Relaxed point defects in MgHg2S3 (Imm2)

Each is one defect in a periodic cell, named by the atoms that it adds and removes. Nearby atoms may have rearranged, and its site needn't be the most stable one. Unless it was free, the lattice is the bulk crystal's, which may come from another functional.

In in place of one Mg atom (Hg16InMg7S24, charge -1), loosely relaxed in r2SCAN+rVV10:
48
Lattice="8.251 0 -5.7812 -8.251 0 -5.7812 0 12.3126 0" pbc="T T T"
Hg 0.03 4.115 -11.498
S -0.009 1.985 -10.076
S 0.002 10.225 -10.136
S 0.004 6.162 -9.955
Mg -2.058 6.139 -8.68
Mg 2.064 6.134 -8.675
Hg -2.165 2.017 -8.594
Hg 2.147 2.018 -8.601
Hg -2.086 10.229 -8.598
Hg 2.096 10.237 -8.601
S -2.025 4.178 -7.265
S 2.069 4.174 -7.259
S 2.072 8.088 -7.251
S -2.087 8.087 -7.246
S 6.17 12.309 -7.159
S -6.187 0.034 -7.138
S -2.069 12.283 -7.077
S 2.062 12.287 -7.077
Hg 4.146 4.131 -5.774
Hg -4.092 4.151 -5.788
Hg -0.007 8.159 -5.78
Mg -4.131 12.293 -5.794
Mg -0.005 12.304 -5.807
Mg 4.126 12.287 -5.803
In 8.241 12.297 -5.778
Hg 0.029 4.133 -5.727
Hg -4.143 8.156 -5.716
Hg 4.114 8.156 -5.712
S -4.145 1.973 -4.429
S -0.024 1.955 -4.4
S 4.125 1.956 -4.42
S -4.15 10.334 -4.39
S 0.018 10.324 -4.415
S 4.162 10.333 -4.392
S -4.124 6.127 -4.168
S 4.129 6.125 -4.17
S 0.002 6.157 -4.174
Hg -2.095 2.112 -2.916
Hg 2.044 2.129 -2.941
Mg -2.058 6.144 -2.892
Mg 2.064 6.154 -2.896
Hg -2.043 10.216 -2.94
Hg 2.072 10.259 -2.912
S -2.023 4.186 -1.47
S 2.066 4.193 -1.477
S -2.101 8.123 -1.499
S 2.084 8.137 -1.507
Hg -0.005 8.099 -0.075

In in place of one Mg atom (Hg32InMg15S48, charge +1), relaxed in r2SCAN+rVV10:
96
Lattice="8.251 0 -11.5624 8.251 0 11.5624 8.251 -12.3126 0" pbc="T T T"
In 8.249 -0.001 -11.529
S 12.377 -6.158 -9.976
Hg 14.359 -10.272 -8.6
Hg 10.387 -2.043 -8.6
S 14.443 -8.126 -7.256
S 10.306 -4.189 -7.256
S 6.193 -0.002 -7.085
S 10.31 0 -7.086
Hg 12.369 -8.18 -5.758
Hg 12.378 -4.136 -5.759
Mg 8.252 -0.001 -5.78
Hg 16.499 -8.181 -5.743
Hg 8.249 -4.134 -5.743
S 12.39 -10.336 -4.375
S 16.5 -10.333 -4.374
S 8.248 -1.982 -4.374
S 12.358 -1.98 -4.377
S 8.252 -6.17 -4.194
S 12.378 -6.158 -4.196
S 16.503 -6.145 -4.195
Hg 14.448 -10.279 -2.861
Hg 18.551 -10.279 -2.861
Hg 10.313 -10.21 -2.933
Mg 10.316 -6.159 -2.902
Mg 14.44 -6.157 -2.902
Hg 14.434 -2.109 -2.937
Hg 6.196 -2.036 -2.861
Hg 10.3 -2.036 -2.862
S 10.322 -8.138 -1.475
S 14.44 -8.132 -1.485
S 18.558 -8.131 -1.485
S 6.191 -4.184 -1.485
S 10.309 -4.183 -1.485
S 14.427 -4.177 -1.475
S 2.057 0 -1.355
S 14.444 -0.003 -1.359
S 6.177 -0.002 -1.307
S 10.326 -0.001 -1.308
Hg 12.393 -8.177 0.025
Hg 16.499 -8.195 0.02
Hg 20.604 -8.177 0.025
Hg 8.247 -8.116 -0.018
Hg 16.5 -4.197 -0.017
Hg 4.143 -4.138 0.025
Hg 8.249 -4.119 0.019
Hg 12.354 -4.138 0.025
Mg 4.129 -0.001 0.003
Mg 8.252 -0.001 -0.02
Mg 12.374 -0.002 0.001
S 8.247 -10.286 1.449
S 12.377 -10.333 1.399
S 16.5 -10.339 1.4
S 20.622 -10.334 1.398
S 4.127 -1.982 1.399
S 8.249 -1.976 1.4
S 12.372 -1.982 1.398
S 16.501 -2.028 1.45
S 8.252 -6.152 1.59
S 12.378 -6.157 1.587
S 16.503 -6.163 1.59
Hg 14.446 -10.283 2.909
Hg 18.552 -10.284 2.908
Mg 6.186 -6.153 2.883
Mg 10.318 -6.153 2.883
Mg 14.438 -6.162 2.883
Mg 18.569 -6.162 2.883
Hg 6.196 -2.031 2.909
Hg 10.302 -2.031 2.908
Hg 10.382 -10.271 2.959
Hg 14.363 -2.044 2.961
S 10.304 -8.126 4.306
S 14.431 -8.141 4.297
S 18.567 -8.141 4.296
S 6.182 -4.174 4.296
S 10.319 -4.174 4.296
S 14.445 -4.188 4.307
S 6.182 -0.001 4.465
S 10.321 -0.001 4.465
Mg 8.252 -0.001 5.746
Hg 12.376 -8.18 5.804
Hg 16.499 -8.176 5.786
Hg 8.25 -4.139 5.785
Hg 12.371 -4.134 5.805
Mg 4.13 -0.001 5.771
Mg 12.373 -0.001 5.772
S 12.359 -10.336 7.186
S 16.5 -10.34 7.171
S 8.25 -1.974 7.17
S 12.39 -1.979 7.187
S 12.377 -6.158 7.367
Hg 14.434 -10.212 8.629
Hg 10.313 -2.103 8.63
Mg 10.316 -6.156 8.661
Mg 14.439 -6.159 8.66
S 14.425 -8.14 10.086
S 10.323 -4.175 10.087
